Relaxed structures from a DFT study of these cases:
- an O vacancy with added H near the interface of amorphous Al2O3 on bixbyite In2O3(001)
- an O vacancy near the interface of amorphous Al2O3 on bixbyite In2O3(001)

They can include metastable forms and reference structures, such as a clean host or a free molecule. Learned potentials proposed many of the starting structures, and made any amorphous part.

A periodic cell (Al44HIn48O137, charge +3), relaxed in r2SCAN:
230
Lattice="10.1571 0 0 0 10.1571 0 0 0 26.5713" pbc="T T T"
O 6.535 4.047 0.113
O 2.032 4.5 0.332
O 3.921 9.474 0.332
In 2.716 7.793 0.97
In 7.915 2.704 1.12
In 0.128 4.951 1.121
In 0.247 9.855 1.078
In 5.322 0.579 1.248
In 7.646 7.765 1.156
In 2.742 2.758 1.269
In 5.396 5.433 1.287
O 9.338 1.257 2.094
O 1.227 6.454 2.14
O 6.338 9.106 2.128
O 4.233 4.033 2.234
O 4.035 6.796 2.338
O 1.743 9.181 2.412
O 8.753 4.148 2.485
O 6.823 6.362 2.534
O 9.101 8.681 2.469
O 3.689 1.325 2.551
O 6.524 1.756 2.62
O 1.386 3.634 2.695
In 7.836 0.136 3.323
In 2.671 5.257 3.314
In 9.976 2.692 3.69
In 0.484 7.768 3.65
In 5.518 7.787 3.663
In 4.93 2.679 3.77
In 2.655 0.17 3.999
In 7.79 5.24 4.063
O 1.334 1.712 4.841
O 6.431 3.708 4.828
O 9.092 6.834 4.81
O 3.99 8.738 4.766
O 8.73 1.29 4.87
O 3.646 4.153 4.904
O 1.719 6.364 4.887
O 6.775 9.219 4.855
O 6.296 6.462 5.235
O 1.227 9.127 5.209
O 4.073 1.358 5.285
O 9.192 4.049 5.267
In 0.124 0.508 6.213
In 2.653 2.731 6.212
In 7.752 2.718 6.213
In 5.186 4.936 6.221
In 0.129 5.614 6.214
In 2.639 7.801 6.207
In 7.72 7.8 6.197
In 5.195 9.979 6.195
O 6.298 1.386 7.163
O 1.226 4.074 7.208
O 4.061 6.47 7.209
O 9.144 9.141 7.178
O 1.664 1.314 7.595
O 9.067 1.747 7.644
O 6.752 4.145 7.553
O 8.683 6.383 7.567
O 6.361 8.765 7.631
O 3.584 9.241 7.56
O 3.972 3.703 7.666
O 1.291 6.857 7.662
In 7.701 0.19 8.36
In 2.631 5.276 8.399
In 0.441 2.731 8.737
In 5.517 2.728 8.718
In 4.784 7.843 8.741
In 9.878 7.806 8.746
In 2.601 0.198 9.103
In 7.689 5.278 9.072
O 6.725 1.301 9.916
O 3.946 1.792 9.902
O 9.052 3.693 9.863
O 6.306 6.847 9.855
O 1.22 8.794 9.935
O 8.629 9.243 9.928
O 1.654 4.176 9.98
O 3.532 6.421 9.976
O 6.283 4.094 10.301
O 1.174 1.402 10.395
O 9.082 6.476 10.363
O 3.978 9.195 10.356
In 7.703 2.72 11.217
In 0.074 4.919 11.242
In 5.111 5.609 11.229
In 7.589 7.845 11.226
In 5.131 0.614 11.265
In 2.631 2.759 11.293
In 2.561 7.847 11.289
In 10.149 10.03 11.277
O 6.152 9.194 12.214
O 4.043 4.104 12.255
O 9.057 1.357 12.396
O 1.118 6.438 12.37
O 6.337 1.913 12.616
O 8.727 4.107 12.619
O 6.601 6.391 12.648
O 8.896 8.801 12.627
O 3.853 6.908 12.71
O 3.584 1.404 12.793
O 1.304 3.682 12.754
O 1.514 9.183 12.774
In 2.606 5.317 13.448
In 7.487 0.184 13.484
In 0.129 7.738 13.687
In 9.978 2.672 13.775
In 5.337 7.854 13.786
In 4.819 2.83 13.901
In 7.648 5.173 13.986
In 2.605 0.165 14.129
O 6.881 8.844 14.824
O 3.651 4.367 14.943
O 8.836 6.659 14.875
O 4.099 9.152 14.937
O 1.046 1.335 14.996
O 5.916 1.308 15.121
O 6.464 3.762 15.086
O 8.564 0.935 15.276
O 8.936 3.521 15.435
O 1.895 6.37 15.417
O 6.148 6.371 15.56
O 0.305 8.765 15.604
Al 7.373 2.234 15.716
Al 7.514 7.544 15.724
Al 10.059 0.299 15.937
Al 4.855 0.21 16.009
O 3.394 1.261 16.168
O 1.369 3.775 16.32
Al 2.771 4.985 16.386
Al 6.018 4.85 16.454
Al 0.931 7.358 16.514
Al 1.896 2.042 16.678
Al 9.854 4.359 16.699
O 4.591 4.244 17.279
O 10.033 6.065 17.339
O 7.597 4.882 17.424
O 7.625 7.849 17.431
O 0.626 0.903 17.461
O 7.107 2.124 17.469
O 5.634 9.827 17.485
O 2.536 5.788 17.991
O 1.295 8.094 18.082
O 9.614 3.551 18.29
Al 8.117 6.407 18.348
O 2.344 2.707 18.399
Al 7.851 3.339 18.521
Al 6.055 8.265 18.517
Al 6.421 0.842 18.638
Al 4.059 3.185 18.583
O 4.248 7.842 18.716
Al 0.907 6.364 18.962
Al 2.67 8.553 19.102
Al 0.806 0.598 19.231
O 4.895 1.739 19.303
Al 0.942 3.418 19.306
O 6.549 6.602 19.257
H 9.647 8.735 19.259
Al 3.697 6.192 19.382
O 2.483 0.06 19.612
O 6.717 9.487 19.646
O 6.75 3.948 19.715
O 9.308 6.808 19.654
O 9.626 9.616 19.668
O 3.973 4.443 19.821
O 7.685 1.569 19.876
O 1.099 4.944 20.077
O 0.379 2.018 20.228
O 2.206 7.115 20.189
Al 6.175 5.461 20.644
Al 4.052 0.889 20.747
Al 8.11 9.895 20.735
Al 6.572 2.615 20.949
O 4.635 6.48 21.018
Al 8.736 6.801 21.391
Al 3.893 3.955 21.522
O 3.198 2.295 21.565
Al 9.38 2.26 21.64
O 5.664 1.224 21.703
Al 1.71 6.064 21.692
O 3.81 9.485 21.742
O 5.583 4.003 21.849
O 7.484 5.677 21.79
O 7.917 8.372 21.796
O 9.117 0.547 22.045
O 7.872 2.989 22.066
O 0.008 6.165 22.197
Al 4.138 7.724 22.194
O 2.553 4.601 22.402
O 0.227 3.389 22.54
Al 1.873 2.791 22.829
O 2.543 7.271 22.802
O 1.492 0.942 22.922
Al 2.979 0.013 23.166
Al 7.057 4.222 23.156
Al 0.012 0.054 23.411
Al 7.015 8.285 23.39
Al 5.797 1.175 23.483
Al 10.047 4.926 23.51
O 5.302 7.736 23.517
O 0.187 8.553 23.932
O 6.961 10.018 23.99
O 4.151 0.953 24.075
O 6.249 2.724 24.15
O 8.518 4.635 24.244
O 6.223 5.405 24.177
O 8.042 7.36 24.445
Al 1.852 7.68 24.53
O 1.742 3.177 24.584
O 1.016 5.838 24.575
O 2.6 9.321 24.602
O 9.54 1.074 24.77
Al 4.916 6.352 24.909
O 4.18 4.563 25.226
Al 2.426 4.89 25.269
Al 7.559 5.79 25.32
Al 7.978 0.377 25.394
Al 9.521 7.797 25.419
O 3.221 6.793 25.468
Al 0.537 2.264 25.574
Al 5.338 3.253 25.58
Al 3.285 0.467 25.733
O 6.092 6.73 26.305
O 0.96 8.084 26.298
O 8.674 9.17 26.309
O 4.268 2.006 26.418
O 1.65 1.162 26.498
O 6.974 1.204 26.506
O 9.66 3.233 26.564
O 8.869 6.357 26.564

A periodic cell (Al44HIn48O137, charge +3), relaxed in r2SCAN:
230
Lattice="10.1571 0 0 0 10.1571 0 0 0 26.5713" pbc="T T T"
O 6.486 4.042 0.11
O 1.959 4.479 0.299
O 3.872 9.468 0.323
In 2.672 7.786 0.966
In 7.869 2.694 1.122
In 0.082 4.943 1.127
In 0.207 9.847 1.067
In 5.28 0.564 1.249
In 7.61 7.761 1.159
In 2.701 2.758 1.262
In 5.367 5.432 1.298
O 9.309 1.25 2.083
O 1.203 6.446 2.131
O 6.304 9.097 2.131
O 4.198 4.024 2.224
O 4.006 6.794 2.334
O 1.713 9.18 2.402
O 3.658 1.323 2.545
O 8.723 4.131 2.487
O 6.803 6.349 2.537
O 9.076 8.67 2.463
O 6.496 1.74 2.617
O 1.358 3.635 2.689
In 7.816 0.126 3.322
In 2.654 5.248 3.316
In 0.472 7.763 3.648
In 9.964 2.673 3.69
In 5.51 7.769 3.674
In 4.914 2.672 3.765
In 2.652 0.154 3.997
In 7.785 5.226 4.07
O 1.336 1.7 4.836
O 6.431 3.682 4.826
O 9.098 6.815 4.803
O 3.991 8.727 4.766
O 8.731 1.267 4.865
O 3.646 4.14 4.9
O 1.719 6.357 4.882
O 6.78 9.197 4.857
O 6.306 6.444 5.239
O 1.235 9.109 5.206
O 4.084 1.338 5.279
O 9.196 4.031 5.266
In 0.137 0.489 6.212
In 2.669 2.71 6.211
In 7.762 2.694 6.217
In 5.202 4.907 6.222
In 0.145 5.591 6.215
In 2.655 7.782 6.21
In 7.741 7.782 6.201
In 5.212 9.967 6.202
O 6.322 1.361 7.176
O 1.252 4.054 7.202
O 4.085 6.447 7.197
O 9.175 9.117 7.189
O 1.698 1.28 7.59
O 9.094 1.72 7.635
O 6.775 4.125 7.552
O 8.716 6.367 7.554
O 6.395 8.748 7.631
O 3.62 9.21 7.562
O 4 3.67 7.665
O 1.324 6.832 7.665
In 7.741 0.159 8.379
In 2.67 5.252 8.404
In 0.481 2.693 8.727
In 5.55 2.707 8.733
In 4.838 7.801 8.736
In 9.928 7.788 8.755
In 2.651 0.171 9.104
In 7.735 5.255 9.061
O 9.101 3.67 9.828
O 6.775 1.275 9.924
O 4.004 1.747 9.92
O 6.383 6.836 9.856
O 1.703 4.125 9.964
O 3.61 6.385 9.966
O 1.296 8.761 9.954
O 8.696 9.221 9.958
O 6.335 4.068 10.304
O 9.145 6.444 10.331
O 4.049 9.161 10.348
O 1.227 1.361 10.39
In 7.771 2.704 11.203
In 0.137 4.893 11.214
In 5.214 5.619 11.246
In 5.201 0.545 11.269
In 2.665 2.718 11.289
In 2.659 7.815 11.295
In 7.696 7.792 11.259
In 0.087 9.973 11.312
O 4.09 4.09 12.198
O 6.253 9.14 12.234
O 1.219 6.416 12.252
O 9.149 1.334 12.368
O 6.425 1.841 12.612
O 8.773 4.104 12.559
O 6.744 6.363 12.663
O 3.997 6.896 12.698
O 9.048 8.727 12.689
O 3.619 1.376 12.803
O 1.401 3.664 12.786
O 1.597 9.154 12.857
In 7.63 0.133 13.411
In 2.686 5.337 13.414
In 4.921 2.846 13.741
In 9.995 2.71 13.774
In 0.342 7.631 13.771
In 5.487 7.782 13.881
In 7.901 5.259 14.057
In 2.648 0.174 14.197
O 3.97 4.514 14.854
O 8.96 6.814 14.932
O 6.94 8.989 14.91
O 6.636 3.731 15.013
O 1.814 6.649 15.021
O 4.124 9.056 14.971
O 0.984 1.272 15.078
O 5.685 1.34 15.13
O 8.515 1.309 15.146
O 9.333 4.03 15.266
O 6.337 6.407 15.498
Al 7.093 2.153 15.712
Al 7.824 7.833 15.844
Al 4.796 0.139 16.04
Al 9.82 0.584 16.082
O 3.314 1.116 16.237
O 9.442 9.03 16.202
O 1.679 3.747 16.298
Al 6.087 4.849 16.293
Al 3.256 4.579 16.423
Al 0.046 4.491 16.667
Al 1.871 7.008 16.715
Al 1.897 1.957 16.766
H 10.051 8.685 16.892
O 4.766 3.934 17.192
O 7.511 4.857 17.426
O 0.45 6.079 17.418
O 7.153 2.106 17.453
O 3.19 6.026 17.487
O 1.693 8.517 17.509
O 5.66 9.929 17.514
O 0.501 1.092 17.568
O 7.382 7.767 17.564
O 9.676 3.659 18.199
O 2.416 2.749 18.428
Al 7.891 3.334 18.531
Al 7.597 6.279 18.451
Al 5.946 8.442 18.525
Al 4.143 3.138 18.637
Al 6.506 0.893 18.686
O 4.182 8.126 18.882
Al 2.517 8.682 19.037
Al 0.467 6.311 19.183
Al 4.037 6.342 19.204
O 5.996 6.482 19.194
Al 0.652 0.556 19.319
Al 0.944 3.38 19.29
O 4.949 1.743 19.364
O 8.903 6.495 19.646
O 2.405 0.166 19.656
O 6.736 4.011 19.713
O 4 4.533 19.717
O 6.79 9.535 19.672
O 9.699 9.458 19.678
O 7.729 1.762 19.811
O 1.137 4.923 20.035
O 1.83 7.242 19.962
O 0.301 2.054 20.225
Al 3.944 0.893 20.742
Al 5.962 5.359 20.724
Al 8.295 9.654 20.696
Al 6.475 2.614 20.919
O 4.403 6.473 21.067
Al 3.737 4.014 21.438
O 3.078 2.348 21.483
Al 8.584 6.689 21.453
Al 9.222 2.236 21.561
Al 1.665 6.125 21.617
O 5.568 1.236 21.7
O 5.42 3.963 21.825
O 7.274 5.659 21.833
O 7.863 8.278 21.813
O 3.738 9.509 21.765
O 9.032 0.52 22.027
O 7.741 2.975 22.081
O 10.093 6.116 22.114
Al 4.038 7.768 22.219
O 2.429 4.64 22.367
O 0.101 3.362 22.474
O 2.414 7.334 22.742
Al 1.751 2.794 22.766
O 1.424 0.952 22.914
Al 2.902 0.032 23.177
Al 6.978 4.181 23.194
Al 10.096 0.067 23.397
Al 6.938 8.276 23.405
Al 5.728 1.174 23.466
Al 10.018 4.884 23.484
O 5.228 7.715 23.516
O 0.11 8.565 23.928
O 6.886 10.008 23.988
O 4.078 0.972 24.074
O 6.182 2.713 24.162
O 8.469 4.642 24.214
O 6.155 5.371 24.206
O 7.973 7.345 24.443
O 1.608 3.226 24.52
O 0.935 5.869 24.544
Al 1.767 7.692 24.512
O 2.541 9.32 24.6
O 9.469 1.078 24.76
Al 4.851 6.331 24.917
O 4.099 4.55 25.219
Al 2.348 4.908 25.244
Al 7.506 5.774 25.325
Al 7.916 0.369 25.388
O 3.147 6.785 25.424
Al 9.459 7.786 25.412
Al 0.467 2.276 25.558
Al 5.271 3.255 25.585
Al 3.233 0.469 25.732
O 6.029 6.725 26.305
O 0.903 8.083 26.292
O 8.615 9.161 26.3
O 4.218 2 26.421
O 1.601 1.179 26.467
O 6.922 1.195 26.508
O 9.592 3.237 26.555
O 8.815 6.348 26.56

A periodic cell (Al44HIn48O137, charge +3), relaxed in r2SCAN:
230
Lattice="10.1571 0 0 0 10.1571 0 0 0 26.5713" pbc="T T T"
O 6.517 4.041 0.105
O 2.014 4.487 0.331
O 3.906 9.467 0.328
In 2.703 7.785 0.968
In 7.899 2.697 1.113
In 0.114 4.945 1.116
In 0.233 9.844 1.07
In 5.309 0.571 1.244
In 7.633 7.761 1.153
In 2.729 2.749 1.265
In 5.386 5.428 1.289
O 9.329 1.251 2.087
O 1.219 6.447 2.137
O 6.329 9.101 2.13
O 4.224 4.024 2.23
O 4.027 6.792 2.34
O 1.735 9.178 2.41
O 3.683 1.321 2.549
O 8.746 4.139 2.481
O 6.817 6.355 2.534
O 9.094 8.673 2.465
O 6.518 1.75 2.614
O 1.381 3.629 2.695
In 7.834 0.132 3.32
In 2.667 5.251 3.311
In 0.486 7.767 3.648
In 9.975 2.683 3.686
In 5.518 7.779 3.665
In 4.931 2.677 3.766
In 2.658 0.165 3.997
In 7.795 5.237 4.061
O 1.341 1.71 4.84
O 6.438 3.701 4.828
O 9.101 6.83 4.81
O 3.998 8.737 4.767
O 8.735 1.284 4.869
O 3.654 4.153 4.902
O 1.728 6.364 4.886
O 6.783 9.214 4.856
O 6.309 6.459 5.237
O 1.237 9.123 5.21
O 4.084 1.354 5.283
O 9.201 4.047 5.265
In 0.137 0.507 6.212
In 2.667 2.729 6.209
In 7.765 2.716 6.213
In 5.2 4.931 6.219
In 0.143 5.611 6.213
In 2.653 7.799 6.208
In 7.736 7.799 6.197
In 5.21 9.979 6.196
O 6.315 1.384 7.169
O 1.246 4.074 7.206
O 4.083 6.47 7.21
O 9.162 9.14 7.18
O 1.686 1.31 7.594
O 9.086 1.747 7.643
O 6.772 4.148 7.556
O 8.705 6.387 7.569
O 6.384 8.764 7.634
O 3.607 9.236 7.562
O 3.993 3.699 7.665
O 1.312 6.854 7.664
In 7.723 0.189 8.364
In 2.659 5.277 8.399
In 0.467 2.729 8.733
In 5.543 2.734 8.722
In 4.815 7.839 8.744
In 9.907 7.81 8.747
In 2.635 0.202 9.102
In 7.716 5.282 9.074
O 6.756 1.306 9.923
O 3.982 1.793 9.907
O 9.084 3.7 9.855
O 6.342 6.858 9.88
O 1.259 8.795 9.935
O 8.662 9.248 9.932
O 1.688 4.175 9.973
O 3.573 6.42 9.979
O 6.316 4.103 10.308
O 1.211 1.407 10.393
O 9.114 6.481 10.367
O 4.024 9.202 10.355
In 7.741 2.727 11.213
In 0.115 4.924 11.233
In 5.154 5.622 11.249
In 7.634 7.849 11.243
In 5.171 0.618 11.275
In 2.667 2.765 11.291
In 2.614 7.854 11.287
In 0.035 10.033 11.273
O 6.198 9.201 12.237
O 4.079 4.112 12.253
O 1.173 6.445 12.346
O 9.101 1.363 12.387
O 6.383 1.928 12.627
O 8.774 4.108 12.605
O 8.95 8.806 12.633
O 1.345 3.692 12.747
O 6.645 6.392 12.702
O 3.911 6.924 12.723
O 3.629 1.411 12.794
O 1.576 9.191 12.771
In 2.645 5.33 13.444
In 7.541 0.203 13.48
In 0.208 7.747 13.675
In 10.026 2.677 13.771
In 5.401 7.865 13.817
In 4.848 2.848 13.901
In 7.722 5.153 14.004
In 2.661 0.17 14.136
O 8.913 6.656 14.843
O 3.683 4.383 14.94
O 6.962 8.875 14.853
O 4.156 9.151 14.949
O 1.083 1.324 14.966
O 5.93 1.321 15.125
O 6.468 3.812 15.093
O 8.591 0.967 15.272
O 8.943 3.547 15.408
O 1.917 6.374 15.396
O 0.304 8.758 15.604
Al 7.383 2.263 15.706
O 6.262 6.466 15.726
Al 7.661 7.584 15.702
Al 10.092 0.311 15.914
Al 4.888 0.213 16.028
O 3.414 1.239 16.184
O 1.388 3.755 16.29
Al 2.783 4.981 16.384
Al 6.044 4.882 16.491
Al 0.936 7.329 16.512
Al 1.921 2.032 16.706
Al 9.876 4.321 16.706
O 4.593 4.282 17.28
O 10.062 6.012 17.32
O 0.627 0.924 17.435
O 7.059 2.155 17.436
O 8.05 7.926 17.433
O 7.608 4.877 17.45
O 5.675 9.789 17.512
H 8.618 8.581 17.916
O 2.527 5.792 17.981
O 1.242 8.051 18.078
O 9.603 3.518 18.283
O 2.353 2.741 18.39
Al 8.094 6.346 18.386
Al 4.053 3.232 18.585
Al 7.835 3.285 18.581
Al 6.412 0.895 18.654
Al 5.816 8.366 18.718
O 4.097 7.924 18.794
Al 0.84 6.337 18.964
O 6.485 6.716 19.144
Al 0.6 0.526 19.216
Al 2.498 8.58 19.174
O 4.844 1.748 19.275
Al 0.929 3.378 19.311
Al 3.599 6.219 19.395
O 9.43 9.596 19.454
O 2.337 0.084 19.644
O 6.674 4.029 19.686
O 9.251 6.628 19.683
O 6.637 9.563 19.738
O 7.633 1.744 19.786
O 3.949 4.482 19.838
O 1.109 4.909 20.076
O 0.322 2.004 20.221
O 2.111 7.103 20.217
Al 6.097 5.492 20.622
Al 3.972 0.907 20.722
Al 8.199 9.73 20.688
Al 6.506 2.667 20.931
O 4.612 6.548 20.982
Al 8.716 6.728 21.402
O 3.124 2.302 21.545
Al 3.836 3.945 21.526
Al 9.314 2.236 21.605
O 5.587 1.278 21.676
Al 1.663 6.04 21.704
O 3.764 9.492 21.728
O 7.404 5.675 21.774
O 7.915 8.301 21.793
O 5.522 4.027 21.852
O 9.078 0.51 22.009
O 7.817 2.99 22.05
O 10.131 6.114 22.224
Al 4.096 7.74 22.201
O 2.511 4.593 22.423
O 0.167 3.353 22.536
Al 1.813 2.774 22.818
O 2.512 7.254 22.806
O 1.455 0.931 22.931
Al 7.012 4.221 23.148
Al 2.945 0.015 23.163
Al 10.128 0.043 23.394
Al 5.765 1.18 23.448
Al 6.99 8.268 23.381
Al 10.028 4.879 23.539
O 5.272 7.733 23.511
O 0.163 8.546 23.928
O 6.929 10.013 23.962
O 4.122 0.955 24.064
O 6.217 2.72 24.14
O 8.478 4.624 24.24
O 6.191 5.404 24.179
O 8.012 7.353 24.448
Al 1.826 7.674 24.531
O 1.688 3.18 24.573
O 0.982 5.83 24.593
O 2.589 9.308 24.596
O 9.502 1.064 24.755
Al 4.887 6.347 24.911
O 4.152 4.554 25.222
Al 2.399 4.882 25.267
Al 7.53 5.78 25.321
Al 7.942 0.364 25.378
Al 9.496 7.787 25.414
O 3.195 6.787 25.472
Al 0.505 2.245 25.567
Al 5.314 3.247 25.574
Al 3.27 0.458 25.725
O 6.066 6.725 26.307
O 0.936 8.084 26.298
O 8.646 9.163 26.3
O 4.248 1.997 26.413
O 1.63 1.152 26.485
O 6.952 1.197 26.498
O 9.64 3.225 26.557
O 8.847 6.348 26.562

A periodic cell (Al44HIn48O137, charge +3), relaxed in r2SCAN:
230
Lattice="10.1571 0 0 0 10.1571 0 0 0 26.5713" pbc="T T T"
O 9.665 3.224 -0.002
O 8.87 6.344 0.009
O 6.541 4.044 0.109
O 2.034 4.493 0.336
O 3.924 9.471 0.33
In 2.72 7.789 0.967
In 7.917 2.697 1.117
In 0.129 4.946 1.121
In 0.248 9.848 1.073
In 5.325 0.575 1.245
In 7.643 7.76 1.155
In 2.744 2.749 1.264
In 5.395 5.426 1.289
O 9.341 1.25 2.095
O 1.229 6.447 2.142
O 6.337 9.101 2.131
O 4.234 4.025 2.235
O 4.034 6.79 2.342
O 1.744 9.175 2.412
O 8.755 4.14 2.487
O 6.821 6.356 2.537
O 9.1 8.675 2.471
O 3.691 1.319 2.551
O 6.527 1.751 2.62
O 1.39 3.625 2.697
In 7.838 0.13 3.32
In 2.671 5.25 3.311
In 0.485 7.763 3.647
In 9.977 2.685 3.686
In 5.517 7.781 3.662
In 4.931 2.672 3.767
In 2.655 0.165 3.995
In 7.792 5.234 4.061
O 1.334 1.706 4.842
O 6.431 3.703 4.828
O 9.094 6.829 4.81
O 3.992 8.733 4.768
O 8.73 1.284 4.87
O 3.646 4.148 4.904
O 1.721 6.357 4.889
O 6.777 9.215 4.857
O 6.298 6.458 5.237
O 1.228 9.121 5.209
O 4.074 1.353 5.286
O 9.193 4.043 5.268
In 0.124 0.502 6.209
In 2.654 2.727 6.208
In 7.753 2.712 6.208
In 5.186 4.931 6.217
In 0.13 5.609 6.211
In 2.639 7.795 6.204
In 7.722 7.796 6.194
In 5.197 9.974 6.191
O 6.298 1.381 7.163
O 1.227 4.069 7.208
O 4.062 6.464 7.21
O 9.146 9.137 7.181
O 1.664 1.309 7.596
O 9.067 1.742 7.643
O 6.752 4.139 7.552
O 8.686 6.38 7.565
O 6.363 8.762 7.631
O 3.585 9.235 7.561
O 3.971 3.697 7.666
O 1.293 6.853 7.665
In 7.702 0.186 8.357
In 2.633 5.271 8.397
In 0.441 2.725 8.731
In 5.518 2.723 8.713
In 4.785 7.838 8.736
In 9.881 7.803 8.743
In 2.6 0.192 9.101
In 7.688 5.276 9.065
O 6.726 1.297 9.916
O 3.946 1.788 9.904
O 9.052 3.689 9.857
O 6.307 6.845 9.851
O 1.222 8.789 9.943
O 8.632 9.244 9.931
O 1.658 4.169 9.979
O 3.533 6.417 9.977
O 6.282 4.091 10.3
O 1.173 1.396 10.395
O 9.081 6.475 10.357
O 3.978 9.192 10.357
In 7.703 2.719 11.21
In 0.074 4.918 11.228
In 5.112 5.607 11.224
In 7.593 7.843 11.22
In 5.131 0.61 11.261
In 2.629 2.751 11.291
In 2.567 7.843 11.29
In 10.152 10.024 11.281
O 6.15 9.188 12.21
O 4.044 4.101 12.258
O 9.063 1.356 12.402
O 1.123 6.432 12.355
O 6.337 1.91 12.611
O 8.723 4.115 12.607
O 6.6 6.397 12.639
O 8.905 8.791 12.631
O 1.303 3.674 12.749
O 3.856 6.904 12.715
O 3.574 1.399 12.802
O 1.517 9.18 12.795
In 2.605 5.31 13.436
In 7.482 0.177 13.466
In 0.142 7.719 13.691
In 9.968 2.692 13.771
In 5.343 7.849 13.79
In 4.812 2.83 13.896
In 7.641 5.183 13.974
In 2.617 0.151 14.147
O 6.893 8.842 14.822
O 8.847 6.654 14.879
O 3.589 4.323 14.957
O 4.113 9.138 14.956
O 1.044 1.348 15.053
O 5.895 1.309 15.109
O 6.449 3.775 15.065
O 8.542 0.948 15.252
O 8.911 3.52 15.414
O 1.884 6.412 15.375
O 6.176 6.357 15.553
O 0.303 8.785 15.609
Al 7.347 2.253 15.685
Al 7.524 7.544 15.731
Al 10.013 0.291 15.888
Al 4.869 0.202 16.025
O 3.376 1.231 16.156
O 1.305 3.831 16.286
Al 2.721 5.034 16.362
Al 6.071 4.848 16.475
Al 0.949 7.379 16.521
Al 1.949 2.151 16.597
Al 9.759 4.409 16.703
O 4.652 4.25 17.284
O 10.056 6.091 17.341
O 7.092 2.163 17.423
O 7.687 4.888 17.423
O 7.613 7.856 17.432
O 0.415 1.036 17.527
O 5.654 9.857 17.51
H 9.977 1.818 17.739
O 2.56 5.813 17.961
O 1.362 8.123 18.042
O 9.634 3.425 18.235
O 2.362 2.735 18.32
Al 8.112 6.44 18.381
Al 6.462 0.884 18.648
Al 4.086 3.213 18.576
Al 7.832 3.297 18.587
Al 6.083 8.312 18.553
O 4.27 7.874 18.744
Al 0.876 6.415 18.976
Al 2.682 8.572 19.107
O 4.905 1.764 19.3
Al 0.986 3.419 19.298
O 6.557 6.653 19.288
Al 3.691 6.207 19.37
Al 0.767 0.49 19.459
O 2.508 0.087 19.61
O 6.69 4.03 19.69
O 9.293 6.673 19.682
O 6.8 9.553 19.663
O 7.701 1.774 19.765
O 3.924 4.451 19.82
O 9.701 9.531 19.753
O 1.112 4.95 20.043
O 2.2 7.125 20.182
O 0.416 2.048 20.254
Al 4.064 0.903 20.744
Al 6.164 5.498 20.663
Al 8.281 9.694 20.726
Al 6.546 2.664 20.926
O 4.62 6.486 21.019
Al 8.751 6.734 21.398
Al 3.874 3.958 21.518
O 3.184 2.295 21.558
Al 9.343 2.251 21.628
O 5.661 1.255 21.682
Al 1.711 6.064 21.688
O 3.818 9.488 21.741
O 7.467 5.658 21.823
O 7.938 8.292 21.828
O 5.557 4.018 21.854
O 7.849 3.005 22.048
O 9.073 0.547 22.066
O 0.021 6.129 22.214
Al 4.134 7.728 22.198
O 2.531 4.595 22.4
O 0.201 3.362 22.552
Al 1.853 2.78 22.817
O 2.539 7.27 22.803
O 1.484 0.927 22.911
Al 2.979 0.013 23.162
Al 7.054 4.224 23.157
Al 10.156 0.049 23.409
Al 7.017 8.259 23.404
Al 5.806 1.172 23.459
Al 10.056 4.899 23.53
O 5.3 7.719 23.521
O 0.182 8.547 23.939
O 6.955 10.002 23.988
O 4.158 0.95 24.065
O 6.255 2.715 24.147
O 6.22 5.391 24.198
O 8.518 4.623 24.256
O 8.036 7.345 24.472
Al 1.849 7.679 24.53
O 1.732 3.174 24.578
O 1.01 5.835 24.595
O 2.603 9.319 24.599
O 9.539 1.062 24.779
Al 4.915 6.347 24.914
O 4.175 4.558 25.229
Al 2.423 4.886 25.273
Al 7.559 5.768 25.338
Al 7.973 0.364 25.391
Al 9.521 7.784 25.425
O 3.219 6.792 25.472
Al 0.535 2.254 25.573
Al 5.341 3.251 25.57
Al 3.293 0.464 25.726
O 6.086 6.726 26.317
O 0.96 8.085 26.304
O 8.671 9.161 26.313
O 4.273 2.002 26.414
O 1.656 1.159 26.495
O 6.978 1.194 26.51
